Relaxed surfaces of BaSbAu (F-43m)

Miller indices refer to the conventional cell with roughly a = 7.2 Å. A slab's termination, or an adsorbate's site, needn't be the most stable one. Unless it was free, the lattice is the bulk crystal's, which may come from another functional.

A (210) slab (10 Au, 10 Ba and 10 Sb atoms), relaxed in r2SCAN with the first 12 atoms held:
30
Lattice="7.2952 0 0 -3.6476 8.1563 0 0 0 31.2969" pbc="T T F"
Au -1.824 4.078 12.794
Ba 0 1.631 13.609
Sb 3.648 1.631 13.609
Au 1.824 7.341 14.425
Sb 0 4.894 15.241
Ba 3.648 4.894 15.241
Au 1.824 2.447 16.056
Sb 0 0 16.872
Ba 3.648 0 16.872
Au -1.824 5.709 17.688
Ba 0 3.263 18.503
Sb 3.648 3.263 18.503
Sb -0.76 7.948 8.432
Ba 2.907 6.946 8.485
Au -0.164 5.369 9.048
Au 4.925 1.384 9.136
Sb -0.581 3.002 10.276
Au 0.948 0.48 10.449
Ba 2.939 3.256 10.731
Sb 3.459 6.499 11.959
Ba -0.21 6.749 11.965
Ba 3.16 6.71 19.945
Au 4.481 1.116 19.988
Sb -0.476 6.649 20.043
Au 2.768 3.727 21.001
Sb 6.294 1.29 22.077
Ba 2.597 0.995 22.62
Ba -0.964 4.521 22.847
Au 2.63 6.992 23.094
Sb 2.623 4.408 23.583

A (210) slab (20 Au, 20 Ba and 20 Sb atoms), relaxed in r2SCAN with the first 26 atoms held:
60
Lattice="8.9347 0 0 -2.9782 13.3191 0 0 0 32.1125" pbc="T T F"
Au 0 1.998 12.794
Au 2.978 8.657 12.794
Ba 5.956 1.332 13.609
Sb 7.446 4.662 13.609
Ba 0 7.991 13.609
Sb 1.489 11.321 13.609
Au 4.467 3.996 14.425
Au -1.489 10.655 14.425
Sb 0 0 15.241
Ba 1.489 3.33 15.241
Sb 2.978 6.66 15.241
Ba 4.467 9.989 15.241
Au 0 5.994 16.056
Au 2.978 12.653 16.056
Sb 4.467 1.998 16.872
Ba 5.956 5.328 16.872
Sb -1.489 8.657 16.872
Ba 0 11.987 16.872
Au 1.489 1.332 17.688
Au 4.467 7.991 17.688
Ba 7.446 0.666 18.503
Sb 0 3.996 18.503
Ba 1.489 7.326 18.503
Sb 2.978 10.655 18.503
Au 5.956 3.33 19.319
Au 0 9.989 19.319
Sb 6.177 5.876 8.649
Ba 3.912 2.075 8.845
Sb 0.115 12.202 8.847
Au 0.82 0.307 9.018
Au 3.645 6.632 9.047
Ba -1.275 8.961 9.059
Au 6.599 3.383 9.349
Sb 7.523 1.074 10.301
Ba 3.053 10.819 10.266
Sb 1.583 7.655 10.413
Ba 0.437 4.302 10.454
Au 7.121 6.461 11.315
Au 1.033 13.099 11.422
Ba -1.89 12.453 11.934
Ba 4.249 5.799 11.961
Sb 2.928 2.451 12.146
Sb 5.869 9.154 12.084
Ba 2.902 2.707 20.125
Sb 4.625 6.208 20.138
Sb -1.357 12.794 20.051
Ba 5.882 9.646 20.152
Ba -1.142 5.325 21.535
Ba 1.874 11.766 21.53
Au 5.187 12.854 21.561
Sb 6.323 1.749 21.688
Au 2.698 5.286 21.817
Sb 0.248 8.655 21.859
Au -0.254 2.473 22.711
Au 4.075 2.204 23.092
Au -1.859 9.688 23.119
Ba 3.318 7.9 23.314
Sb 4.776 10.981 23.588
Ba -1.491 13.227 23.667
Sb 1.893 3.636 23.799

A (110) slab (6 Au, 6 Ba and 6 Sb atoms), relaxed in r2SCAN with the first 6 atoms held:
18
Lattice="5.1585 0 0 0 7.2952 0 0 0 28.6962" pbc="T T F"
Ba 0 0 13.058
Au 2.579 1.824 13.058
Sb 0 3.648 13.058
Sb 2.579 0 15.638
Ba 2.579 3.648 15.638
Au 0 5.471 15.638
Au 2.579 3.984 7.357
Sb 0 4.835 7.603
Ba 0 1.311 7.849
Au 0 6.358 9.913
Sb 2.579 0.44 10.425
Ba 2.579 4.106 10.614
Ba 0 0.459 18.082
Sb 0 4.087 18.271
Au 2.579 2.71 18.783
Ba 2.579 4.959 20.847
Sb 2.579 1.188 21.094
Au 0 0.336 21.339

A (100) slab (8 Au, 8 Ba and 8 Sb atoms), relaxed in r2SCAN with the first 10 atoms held:
24
Lattice="7.2952 0 0 0 7.2952 0 0 0 30.3904" pbc="T T F"
Sb 0 0 13.371
Ba 3.648 0 13.371
Ba 0 3.648 13.371
Sb 3.648 3.648 13.371
Au 5.471 1.824 15.195
Au 1.824 5.471 15.195
Ba 0 0 17.019
Sb 3.648 0 17.019
Sb 0 3.648 17.019
Ba 3.648 3.648 17.019
Au 1.824 5.471 9.387
Ba 7.015 0.281 9.592
Ba 3.928 3.367 9.592
Sb 0.016 3.663 9.869
Sb 3.632 7.279 9.869
Au 1.824 1.824 11.48
Au 5.471 5.471 11.48
Au 1.824 1.824 18.911
Au 5.471 5.471 18.911
Sb 7.279 0.016 20.521
Sb 3.663 3.632 20.521
Ba 0.281 3.928 20.798
Ba 3.367 7.015 20.798
Au 5.471 1.824 21.004

A (310) slab (10 Au, 10 Ba and 10 Sb atoms), relaxed in r2SCAN with the first 12 atoms held:
30
Lattice="7.2952 0 0 0 11.5347 0 0 0 26.1812" pbc="T T F"
Au 5.471 4.614 11.36
Sb 0 10.381 11.36
Ba 3.648 10.381 11.36
Ba 0 2.307 12.514
Sb 3.648 2.307 12.514
Au 1.824 8.074 12.514
Au 5.471 0 13.667
Sb 0 5.767 13.667
Ba 3.648 5.767 13.667
Au 1.824 3.46 14.821
Ba 0 9.228 14.821
Sb 3.648 9.228 14.821
Ba 6.647 11.211 7.816
Sb 3.039 11.252 7.772
Au 3.67 8.815 8.621
Ba 3.784 2.903 8.981
Sb 7.177 3.118 9.052
Au 1.648 5.036 9.309
Au 1.342 0.79 9.825
Ba 6.943 7.194 10.2
Sb 3.453 6.714 10.27
Sb 7.101 1.361 15.911
Ba 3.296 0.88 15.981
Au 4.989 7.284 16.356
Au 5.296 3.039 16.872
Sb 3.53 4.957 17.129
Ba 0.136 5.171 17.2
Au 0.023 10.794 17.561
Ba 2.999 8.398 18.365
Sb 6.687 8.357 18.409
